Relaxed structures from a DFT study of a Si dangling bond (backed by two Si and one O) near the interface of SiO2 on Si(001)

They can include metastable forms and reference structures, such as a clean host or a free molecule. Learned potentials proposed many of the starting structures, and made any amorphous part.

A periodic cell (H5O86Si166, charge -1), relaxed in r2SCAN:
257
Lattice="12.1738 0 0 0 12.1738 0 -0.3008 0.1299 29.8115" pbc="T T T"
O 0.973 8.327 -0.002
O 5.979 6.07 0.099
Si 9.365 11.25 0.109
O 3.818 1.388 0.208
Si 2.469 8.949 0.402
Si 2.268 0.923 0.54
O 10.426 10.093 0.478
Si 4.49 5.552 0.638
Si 11.733 7.678 0.632
Si 7.121 10.566 0.629
Si 5.296 1.92 0.7
Si 11.915 3.909 0.732
Si 7.466 6.618 0.674
Si 9.567 3.285 0.894
O 9.88 0.311 1.004
Si 2.329 10.981 1.681
Si 3.524 7.34 1.824
Si 6.12 0.079 1.926
Si 1.122 2.433 1.949
Si 7.209 8.589 1.934
Si 10.914 9.433 1.924
Si 8.419 4.966 2.036
Si 12.108 5.869 1.982
Si 4.827 3.736 2.07
Si 9.667 1.395 2.218
Si 4.179 11.559 3.149
Si 5.33 8.009 3.244
Si 0.521 10.416 3.166
Si 2.925 3.139 3.317
Si 1.77 6.641 3.261
Si 9.047 9.094 3.332
Si 7.811 0.689 3.436
Si 11.587 1.781 3.449
Si 6.648 4.284 3.412
Si 10.254 5.555 3.388
Si 1.129 8.549 4.547
Si 3.549 1.219 4.566
Si 5.997 6.179 4.646
Si 4.756 9.803 4.634
Si 10.88 3.678 4.695
Si 2.368 4.917 4.725
Si 8.447 10.962 4.673
Si -0.044 12.109 4.726
Si 7.208 2.481 4.792
Si 9.657 7.343 4.762
Si 1.783 0.609 6.024
Si 5.335 1.834 6.026
Si 4.205 5.529 6.044
Si 11.526 7.972 6.024
Si 2.933 9.156 5.979
Si 6.599 10.369 6.017
Si 9.068 3.073 6.083
Si 0.524 4.306 6.051
Si 7.806 6.736 6.063
Si 10.265 11.557 6.052
Si 9.671 1.229 7.405
Si 1.144 2.454 7.374
Si 4.777 3.675 7.387
Si 8.431 4.903 7.419
Si -0.071 6.135 7.397
Si 3.569 7.353 7.385
Si 7.209 8.559 7.415
Si 10.882 9.757 7.425
Si 2.359 10.965 7.389
Si 5.988 12.195 7.386
Si 7.825 0.638 8.743
Si 2.957 3.077 8.747
Si 11.496 1.857 8.752
Si 6.601 4.27 8.764
Si 10.271 5.523 8.757
Si 1.753 6.726 8.756
Si 5.392 7.939 8.773
Si 9.045 9.146 8.781
Si 0.531 10.395 8.767
Si 4.174 11.572 8.756
Si -0.076 0.053 10.13
Si 3.561 1.245 10.101
Si 7.234 2.459 10.124
Si 10.897 3.693 10.116
Si 2.368 4.897 10.121
Si 5.988 6.092 10.139
Si 9.638 7.306 10.145
Si 1.122 8.547 10.103
Si 4.789 9.764 10.125
Si 8.438 10.998 10.113
Si 1.747 0.659 11.495
Si 5.394 1.84 11.455
Si 9.065 3.099 11.48
Si 0.565 4.272 11.487
Si 4.168 5.495 11.527
Si 7.813 6.681 11.516
Si 11.476 7.931 11.472
Si 2.948 9.141 11.45
Si 6.612 10.394 11.474
Si 10.259 11.626 11.474
Si 9.681 1.298 12.842
Si -0.039 6.101 12.821
Si 7.199 8.55 12.803
Si 10.831 9.767 12.79
Si 2.323 10.956 12.783
Si 6.003 12.222 12.845
Si 1.175 2.475 12.912
Si 4.807 3.636 12.854
Si 8.448 4.868 12.928
Si 3.527 7.349 12.862
Si 8.982 9.227 14.147
Si 0.489 10.352 14.115
Si 4.139 11.55 14.133
Si 7.837 0.724 14.182
Si 11.502 1.866 14.245
Si 10.354 5.516 14.208
Si 5.372 7.985 14.168
Si 3.051 3.004 14.29
Si 6.579 4.222 14.286
Si 1.728 6.705 14.263
Si 9.726 7.423 15.448
Si 5.979 6.168 15.489
Si 8.484 11.105 15.493
Si 11.96 12.11 15.492
Si 3.574 1.091 15.633
Si 10.921 3.696 15.641
Si 2.502 4.889 15.6
Si 1.034 8.559 15.569
Si 4.786 9.789 15.558
Si 7.153 2.385 15.75
Si 7.951 6.59 16.65
Si 6.494 10.925 16.747
Si 1.729 0.094 16.79
Si 2.829 9.359 16.814
Si 8.889 3.543 16.894
Si 0.68 4.316 16.926
Si 11.231 8.517 16.916
Si 5.54 1.033 16.987
Si 4.305 5.577 17.014
O 8.297 5.062 17.125
Si 10.227 11.602 17.055
O 10.707 9.987 17.294
O 2.322 10.825 17.318
O 0.402 5.776 17.597
H 4.795 4.358 17.727
O 7.838 7.604 17.927
O 1.29 0.759 18.215
O 1.051 3.354 18.197
O 3.068 8.432 18.169
O 6.882 10.15 18.165
O 9.214 3.116 18.445
O 11.356 7.852 18.411
Si 4.141 7.306 18.65
Si 11.714 6.349 18.833
Si 7.026 8.676 18.81
Si 1.595 2.092 19.044
O 10.374 5.476 18.995
O 5.534 8.074 18.985
Si 4.616 1.351 19.186
O 3.206 2.199 19.252
Si 9.67 4.157 19.6
O 4.343 12.029 19.808
O 3.708 6.717 20.132
O 5.63 2.141 20.185
O 0.426 6.319 20.171
O 7.827 8.815 20.209
O 0.798 1.988 20.456
O 10.762 3.422 20.506
O 8.411 4.655 20.459
H 2.141 11.008 20.574
O 6.066 5.726 20.801
Si 3.469 11.396 21.039
O 8.011 1.486 21.08
H 2.402 7.965 21.084
O 8.711 11.151 21.128
O 10.602 0.874 21.156
Si 11.545 2.201 21.18
Si 4.697 6.361 21.385
Si 6.555 2.035 21.502
Si 7.265 4.931 21.533
Si 8.122 9.701 21.525
Si 9.114 0.446 21.639
Si 0.544 6.926 21.654
O 4.213 10.106 21.678
O 1.728 8.018 21.77
O 6.722 3.522 22.126
O 11.327 7.635 22.057
O 3.344 0.35 22.203
O 5.056 7.701 22.204
O 3.998 5.245 22.323
O 6.729 9.817 22.33
O 9.204 9.034 22.508
O 5.865 1.076 22.627
O 0.782 5.659 22.636
Si 5.237 9.262 22.584
O 11.785 2.656 22.72
O 7.764 5.843 22.78
Si 4.339 1.134 23.196
O 3.899 2.683 23.169
O 9.969 4.577 23.2
Si 10.395 8.233 23.215
O 9.021 0.528 23.262
Si 3.876 4.231 23.577
Si 11 3.512 23.844
Si 8.953 5.653 23.86
O 9.737 7.041 24.106
Si 1.076 5.298 24.173
O 11.29 9.147 24.219
O 4.978 9.431 24.188
O 2.458 4.495 24.295
O 11.296 0.236 24.456
Si 9.844 0.933 24.579
O 4.25 0.451 24.674
O 10.094 2.521 24.742
O -0.095 4.323 24.739
O 5.045 4.51 24.673
O 1.143 6.664 25.021
O 1.698 11.994 24.955
O 4.802 7.051 25.128
O 8.395 5.109 25.269
Si 5.433 8.506 25.441
O 7.06 8.491 25.596
Si 0.221 12.157 25.599
Si 3.09 12.275 25.748
Si 11.181 9.376 25.827
O 9.065 0.445 25.889
Si 4.946 5.617 25.851
O 9.588 9.424 26.093
O -0.242 10.749 26.294
Si 1.12 7.373 26.469
O 2.263 8.52 26.494
O 0.316 1.316 26.56
O 11.866 8.133 26.63
Si 8.071 9.261 26.611
O 2.913 1.393 26.722
Si 7.75 5.072 26.741
O 6.281 5.744 26.743
O 3.311 11.004 26.719
O 3.679 5.249 26.764
O 7.455 10.749 26.806
O 4.82 8.973 26.872
O 7.456 3.55 27.183
Si 3.325 9.478 27.248
Si 8.28 12.092 27.175
Si 1.561 1.925 27.451
O 1.753 3.546 27.61
O 1.385 6.205 27.583
O 7.271 1.032 27.752
Si 2.478 5.004 27.807
O 8.73 5.872 27.76
O 8.166 8.467 28.015
Si 7.287 2.512 28.401
O 9.325 11.723 28.353
Si 8.738 7.152 28.79
O 3.02 9.383 28.837
O 1.277 1.207 28.878
H -0.16 4.276 29.133
O 5.894 2.607 29.239
H 6.035 10.481 29.196
O 8.564 2.794 29.344
O 3.161 5.155 29.271
O 10.269 7.425 29.318

A periodic cell (H5O86Si166, net moment 1 μB), relaxed in r2SCAN:
257
Lattice="12.1738 0 0 0 12.1738 0 -0.3008 0.1299 29.8115" pbc="T T T"
O 0.975 8.327 -0.001
O 5.98 6.07 0.101
Si 9.367 11.25 0.108
O 3.818 1.388 0.211
Si 2.47 8.95 0.403
Si 2.268 0.924 0.538
O 10.425 10.09 0.476
Si 4.491 5.552 0.636
Si 11.735 7.678 0.63
Si 7.122 10.566 0.627
Si 5.297 1.922 0.697
Si 11.916 3.909 0.729
Si 7.468 6.618 0.671
Si 9.567 3.285 0.89
O 9.885 0.306 1.009
Si 2.33 10.982 1.679
Si 3.526 7.34 1.823
Si 6.121 0.079 1.923
Si 1.122 2.434 1.948
Si 7.21 8.589 1.931
Si 10.915 9.432 1.921
Si 8.421 4.966 2.033
Si 12.109 5.869 1.981
Si 4.828 3.736 2.069
Si 9.668 1.395 2.216
Si 4.18 11.56 3.146
Si 5.332 8.01 3.24
Si 0.521 10.417 3.163
Si 2.925 3.141 3.314
Si 1.771 6.641 3.258
Si 9.047 9.094 3.329
Si 7.811 0.689 3.433
Si 11.588 1.783 3.447
Si 6.649 4.285 3.409
Si 10.254 5.555 3.385
Si 1.129 8.549 4.542
Si 3.55 1.22 4.561
Si 5.998 6.179 4.642
Si 4.757 9.804 4.629
Si 10.881 3.679 4.693
Si 2.369 4.918 4.722
Si 8.447 10.962 4.669
Si -0.044 12.11 4.722
Si 7.21 2.482 4.788
Si 9.657 7.343 4.759
Si 1.784 0.61 6.018
Si 5.336 1.834 6.02
Si 0.525 4.306 6.047
Si 4.206 5.529 6.039
Si 11.526 7.972 6.02
Si 2.934 9.157 5.973
Si 6.599 10.369 6.012
Si 10.265 11.557 6.047
Si 9.069 3.073 6.079
Si 7.806 6.736 6.059
Si 9.672 1.229 7.399
Si 1.145 2.455 7.369
Si 4.779 3.676 7.381
Si 8.432 4.904 7.414
Si -0.07 6.136 7.392
Si 3.569 7.354 7.379
Si 7.209 8.559 7.41
Si 10.882 9.756 7.42
Si 2.36 10.966 7.382
Si 5.988 12.195 7.38
Si 7.825 0.638 8.736
Si 11.496 1.857 8.745
Si 2.959 3.079 8.741
Si 1.755 6.727 8.75
Si 4.174 11.573 8.749
Si 6.602 4.271 8.758
Si 10.272 5.523 8.751
Si 5.391 7.938 8.767
Si 9.045 9.145 8.774
Si 0.533 10.394 8.76
Si -0.074 0.053 10.12
Si 3.562 1.246 10.093
Si 7.233 2.458 10.116
Si 10.898 3.693 10.108
Si 2.373 4.899 10.114
Si 5.987 6.091 10.132
Si 9.638 7.306 10.139
Si 1.124 8.549 10.096
Si 4.788 9.765 10.117
Si 8.436 10.997 10.104
Si 5.391 1.845 11.449
Si 2.951 9.136 11.444
Si 1.747 0.661 11.485
Si 9.062 3.102 11.469
Si 0.568 4.277 11.475
Si 4.17 5.494 11.523
Si 7.814 6.676 11.509
Si 11.479 7.928 11.464
Si 6.611 10.395 11.466
Si 10.259 11.626 11.461
Si 9.68 1.298 12.827
Si -0.034 6.102 12.815
Si 7.185 8.544 12.791
Si 10.831 9.77 12.777
Si 2.337 10.96 12.77
Si 5.996 12.223 12.833
Si 1.186 2.484 12.896
Si 4.807 3.637 12.855
Si 8.444 4.863 12.922
Si 3.533 7.347 12.859
Si 8.987 9.193 14.125
Si 0.505 10.324 14.094
Si 4.141 11.552 14.139
Si 7.827 0.752 14.166
Si 11.496 1.906 14.217
Si 10.355 5.509 14.191
Si 5.373 7.977 14.174
Si 3.049 3.012 14.293
Si 6.578 4.224 14.287
Si 1.737 6.696 14.256
Si 9.718 7.398 15.443
Si 8.35 11.063 15.436
Si -0.091 12.16 15.422
Si 5.976 6.163 15.501
Si 3.592 1.101 15.636
Si 10.924 3.712 15.645
Si 2.504 4.891 15.61
Si 1.052 8.546 15.565
Si 4.772 9.782 15.56
Si 7.153 2.392 15.759
Si 7.943 6.589 16.664
Si 10.271 11.45 16.7
Si 1.778 0.107 16.82
Si 2.828 9.355 16.831
Si 6.434 10.928 16.792
Si 8.894 3.552 16.901
Si 0.681 4.328 16.937
Si 11.25 8.462 16.89
Si 5.539 1.051 17.009
Si 4.304 5.573 17.027
O 8.294 5.063 17.147
O 10.723 9.965 17.235
O 2.32 10.823 17.336
O 0.398 5.789 17.603
H 4.793 4.348 17.731
O 7.846 7.624 17.922
O 1.268 0.772 18.216
O 1.041 3.36 18.206
O 3.065 8.426 18.176
O 6.886 10.161 18.186
O 9.245 3.107 18.44
O 11.348 7.857 18.405
Si 4.141 7.302 18.665
Si 11.715 6.355 18.849
Si 7.028 8.677 18.826
O 10.375 5.48 19.001
O 5.535 8.078 18.974
Si 1.587 2.103 19.058
Si 4.61 1.355 19.21
O 3.199 2.2 19.247
Si 9.677 4.157 19.607
O 4.333 12.028 19.808
O 3.712 6.719 20.143
O 5.623 2.147 20.199
O 0.433 6.34 20.177
O 7.833 8.815 20.217
O 8.401 4.643 20.443
O 0.794 1.988 20.465
O 10.771 3.431 20.511
H 2.137 11.013 20.582
O 6.066 5.722 20.801
O 10.593 0.88 21.136
O 8.003 1.479 21.073
H 2.412 7.974 21.11
O 8.72 11.151 21.123
Si 3.465 11.395 21.052
Si 11.54 2.205 21.195
Si 4.702 6.359 21.398
Si 6.555 2.035 21.516
Si 7.268 4.93 21.533
Si 8.125 9.705 21.538
Si 9.112 0.448 21.645
Si 0.546 6.938 21.67
O 4.211 10.102 21.678
O 1.73 8.029 21.787
O 6.731 3.522 22.132
O 11.325 7.646 22.056
O 3.349 0.355 22.205
O 5.068 7.705 22.203
O 4 5.247 22.332
O 6.726 9.832 22.326
O 9.202 9.039 22.52
O 5.867 1.074 22.635
O 0.778 5.665 22.642
Si 5.238 9.265 22.591
O 11.776 2.649 22.733
O 7.775 5.849 22.768
Si 4.341 1.136 23.208
O 3.904 2.686 23.169
O 9.965 4.573 23.202
Si 10.397 8.237 23.224
O 9.026 0.538 23.262
Si 3.875 4.231 23.587
Si 10.995 3.512 23.858
Si 8.954 5.654 23.861
O 9.742 7.039 24.107
Si 1.074 5.301 24.18
O 11.294 9.15 24.224
O 4.98 9.433 24.191
O 2.453 4.492 24.296
O 11.295 0.238 24.459
Si 9.844 0.934 24.589
O 4.249 0.451 24.68
O -0.098 4.326 24.744
O 5.044 4.509 24.681
O 10.09 2.522 24.756
O 1.142 6.666 25.026
O 1.698 11.995 24.958
O 4.806 7.051 25.126
O 8.385 5.113 25.264
Si 5.435 8.506 25.446
O 7.062 8.491 25.596
Si 0.221 12.16 25.603
Si 11.181 9.38 25.834
Si 3.088 12.276 25.756
O 9.057 0.439 25.887
Si 4.945 5.62 25.857
O 9.587 9.428 26.092
O -0.243 10.753 26.299
Si 1.119 7.376 26.476
O 2.263 8.522 26.498
O 0.315 1.321 26.561
O 11.865 8.136 26.636
Si 8.072 9.262 26.613
O 2.912 1.395 26.726
Si 7.747 5.073 26.741
O 3.312 11.005 26.724
O 3.673 5.257 26.765
O 6.279 5.746 26.75
O 7.451 10.747 26.812
O 4.821 8.973 26.875
O 7.455 3.55 27.18
Si 8.275 12.091 27.178
Si 3.326 9.479 27.251
Si 1.559 1.929 27.452
O 1.751 3.55 27.611
O 1.382 6.208 27.589
O 7.268 1.032 27.754
Si 2.475 5.008 27.81
O 8.733 5.87 27.757
O 8.17 8.467 28.015
Si 7.285 2.513 28.399
O 9.324 11.726 28.354
Si 8.741 7.15 28.787
O 3.024 9.383 28.841
O 1.274 1.211 28.88
H -0.157 4.278 29.132
O 5.894 2.611 29.239
H 6.033 10.48 29.196
O 8.563 2.793 29.343
O 3.16 5.155 29.274
O 10.271 7.422 29.318

A periodic cell (H5O86Si166, charge +1), relaxed in r2SCAN:
257
Lattice="12.1738 0 0 0 12.1738 0 -0.3008 0.1299 29.8115" pbc="T T T"
O 0.97 8.327 -0.001
O 5.974 6.069 0.101
Si 9.362 11.249 0.105
O 3.811 1.388 0.211
Si 2.465 8.949 0.401
Si 2.26 0.924 0.535
O 10.418 10.085 0.471
Si 4.486 5.551 0.635
Si 11.731 7.676 0.625
Si 7.117 10.566 0.622
Si 5.29 1.922 0.693
Si 11.908 3.908 0.724
Si 7.463 6.616 0.666
Si 9.561 3.282 0.885
O 9.884 0.299 1.014
Si 2.324 10.983 1.677
Si 3.52 7.34 1.821
Si 6.115 0.079 1.918
Si 1.116 2.436 1.944
Si 7.205 8.589 1.925
Si 10.909 9.431 1.916
Si 8.416 4.964 2.029
Si 12.104 5.867 1.977
Si 4.823 3.736 2.067
Si 9.664 1.394 2.213
Si 4.175 11.562 3.14
Si 5.327 8.01 3.235
Si 0.515 10.419 3.157
Si 2.919 3.142 3.311
Si 1.766 6.641 3.255
Si 9.04 9.094 3.324
Si 7.805 0.689 3.428
Si 11.583 1.784 3.445
Si 6.645 4.285 3.405
Si 10.249 5.555 3.38
Si 1.125 8.551 4.536
Si 3.547 1.222 4.557
Si 5.994 6.18 4.636
Si 4.753 9.805 4.622
Si 10.877 3.681 4.688
Si 2.365 4.919 4.718
Si 8.442 10.962 4.663
Si -0.048 12.11 4.717
Si 7.206 2.482 4.783
Si 9.652 7.344 4.753
Si 1.78 0.611 6.012
Si 5.332 1.837 6.016
Si 0.52 4.308 6.042
Si 4.202 5.531 6.033
Si 11.522 7.973 6.013
Si 2.93 9.159 5.965
Si 6.595 10.37 6.005
Si 10.261 11.558 6.04
Si 9.065 3.074 6.073
Si 7.8 6.738 6.053
Si 9.668 1.23 7.392
Si 1.142 2.457 7.362
Si 4.777 3.68 7.377
Si 8.429 4.905 7.407
Si -0.074 6.138 7.386
Si 3.567 7.357 7.371
Si 7.203 8.562 7.404
Si 10.878 9.757 7.412
Si 2.357 10.967 7.375
Si 5.984 12.196 7.372
Si 7.82 0.64 8.727
Si 11.493 1.859 8.736
Si 2.955 3.082 8.732
Si 10.269 5.524 8.742
Si 1.754 6.729 8.74
Si 4.171 11.575 8.742
Si 6.601 4.277 8.754
Si 5.386 7.941 8.763
Si 9.041 9.145 8.766
Si 0.53 10.395 8.751
Si -0.075 0.055 10.109
Si 3.558 1.249 10.084
Si 7.227 2.459 10.106
Si 10.895 3.694 10.099
Si 2.375 4.904 10.104
Si 5.985 6.098 10.131
Si 9.635 7.306 10.131
Si 1.123 8.552 10.087
Si 4.782 9.769 10.113
Si 8.431 10.998 10.094
Si 5.383 1.854 11.44
Si 11.481 7.92 11.45
Si 2.946 9.134 11.442
Si 10.255 11.629 11.446
Si 1.742 0.667 11.476
Si 9.055 3.106 11.455
Si 0.567 4.284 11.46
Si 4.17 5.494 11.518
Si 7.817 6.679 11.51
Si 6.607 10.402 11.459
Si 5.982 0.056 12.818
Si 9.674 1.299 12.809
Si -0.033 6.101 12.808
Si 7.173 8.553 12.789
Si 10.836 9.77 12.754
Si 2.345 10.971 12.762
Si 1.19 2.495 12.881
Si 4.801 3.639 12.855
Si 8.436 4.859 12.916
Si 3.537 7.346 12.853
Si 7.811 0.781 14.145
Si 9.01 9.169 14.114
Si 0.513 10.292 14.077
Si 4.142 11.554 14.143
Si 11.483 1.942 14.187
Si 10.353 5.496 14.172
Si 1.746 6.681 14.244
Si 5.372 7.973 14.182
Si 3.042 3.017 14.296
Si 6.572 4.227 14.287
Si 9.711 7.367 15.438
Si 8.238 11.056 15.4
Si -0.012 12.212 15.37
Si 5.969 6.158 15.51
Si 3.595 1.106 15.637
Si 10.92 3.721 15.65
Si 2.502 4.89 15.621
Si 1.069 8.524 15.562
Si 4.759 9.777 15.563
Si 7.146 2.397 15.764
Si 10.327 11.231 16.302
Si 7.932 6.585 16.674
Si 1.808 0.105 16.848
Si 2.828 9.342 16.845
Si 6.379 10.927 16.841
Si 8.89 3.554 16.907
Si 0.676 4.335 16.947
Si 11.274 8.386 16.871
Si 5.529 1.066 17.028
Si 4.302 5.565 17.04
O 10.732 9.93 17.147
O 8.284 5.061 17.156
O 2.306 10.809 17.35
O 0.385 5.797 17.609
H 4.793 4.334 17.73
O 7.853 7.637 17.918
O 1.246 0.778 18.212
O 1.027 3.362 18.211
O 3.064 8.412 18.181
O 6.883 10.16 18.206
O 9.254 3.098 18.437
O 11.339 7.857 18.408
Si 4.14 7.289 18.682
Si 7.029 8.669 18.844
Si 11.705 6.351 18.869
O 10.363 5.479 19.001
O 5.535 8.069 18.969
Si 1.573 2.107 19.069
Si 4.597 1.355 19.234
O 3.186 2.197 19.241
Si 9.671 4.152 19.614
O 4.315 12.022 19.804
O 5.61 2.147 20.213
O 0.425 6.339 20.188
O 3.709 6.713 20.155
O 7.837 8.807 20.227
O 8.387 4.63 20.436
O 0.783 1.981 20.471
O 10.774 3.432 20.509
H 2.127 11.008 20.592
O 6.059 5.712 20.803
O 10.581 0.882 21.127
O 7.991 1.47 21.068
H 2.417 7.964 21.132
O 8.718 11.147 21.12
Si 3.456 11.389 21.062
Si 11.53 2.203 21.206
Si 4.702 6.352 21.414
Si 6.551 2.031 21.53
Si 7.264 4.925 21.538
Si 9.103 0.445 21.649
Si 8.123 9.704 21.55
Si 0.539 6.942 21.686
O 4.206 10.096 21.678
O 1.716 8.041 21.787
O 6.732 3.517 22.141
O 11.315 7.648 22.059
O 3.347 0.357 22.204
O 5.07 7.705 22.202
O 3.995 5.245 22.345
O 6.718 9.835 22.323
O 9.198 9.042 22.532
O 5.862 1.067 22.643
Si 5.234 9.264 22.598
O 11.765 2.646 22.739
O 0.776 5.667 22.65
O 7.776 5.853 22.761
Si 4.336 1.134 23.218
O 3.903 2.684 23.17
O 9.957 4.57 23.203
Si 10.393 8.237 23.236
O 9.019 0.54 23.261
Si 3.868 4.226 23.601
Si 10.984 3.511 23.868
Si 8.948 5.654 23.864
O 9.738 7.037 24.112
Si 1.067 5.299 24.191
O 11.295 9.147 24.231
O 4.975 9.432 24.194
O 2.442 4.483 24.301
O 11.285 0.237 24.461
Si 9.835 0.932 24.594
O 4.241 0.446 24.684
O -0.108 4.325 24.749
O 5.035 4.505 24.692
O 10.077 2.521 24.76
O 1.136 6.663 25.036
O 1.69 11.995 24.96
O 4.804 7.049 25.124
O 8.369 5.112 25.261
Si 5.43 8.503 25.45
O 7.058 8.489 25.595
Si 0.213 12.161 25.605
Si 11.176 9.381 25.841
Si 3.079 12.274 25.761
O 9.041 0.435 25.885
Si 4.938 5.621 25.865
O 9.581 9.43 26.089
O -0.25 10.755 26.304
Si 1.111 7.376 26.485
O 2.255 8.52 26.504
O 0.306 1.323 26.56
O 11.857 8.137 26.643
Si 8.066 9.261 26.613
O 2.904 1.395 26.728
Si 7.739 5.071 26.742
O 3.305 11.003 26.728
O 3.661 5.265 26.768
O 6.271 5.745 26.758
O 7.442 10.743 26.817
O 4.815 8.97 26.877
O 7.449 3.547 27.177
Si 8.262 12.089 27.179
Si 3.32 9.477 27.253
Si 1.55 1.931 27.452
O 1.742 3.551 27.611
O 1.371 6.209 27.6
O 7.255 1.029 27.755
Si 2.465 5.009 27.813
O 8.729 5.867 27.754
O 8.167 8.464 28.015
Si 7.276 2.511 28.396
O 9.317 11.73 28.353
Si 8.738 7.146 28.782
O 3.022 9.382 28.844
O 1.264 1.213 28.88
H -0.166 4.278 29.127
O 5.886 2.614 29.239
H 6.025 10.479 29.193
O 8.554 2.789 29.342
O 3.153 5.151 29.277
O 10.267 7.417 29.317
